Relaxed surfaces of BTe3Mo (P-3m1)

Miller indices refer to the conventional cell with roughly a = 3.5 Å, c = 21.4 Å. A slab's termination, or an adsorbate's site, needn't be the most stable one. Unless it was free, the lattice is the bulk crystal's, which may come from another functional.

A (0001) slab (2 B, 2 Mo and 6 Te atoms), relaxed in r2SCAN+D4:
10
Lattice="3.5583 0 0 -1.7791 3.0816 0 0 0 32.8753" pbc="T T F"
Te 0 2.054 7.313
Mo 1.779 1.027 9.1
Te 0 2.054 10.888
Te 1.779 1.027 14.581
B 0 0 15.6
B 0 0 17.275
Te 0 2.054 18.294
Te 1.779 1.027 21.987
Mo 0 2.054 23.775
Te 1.779 1.027 25.562
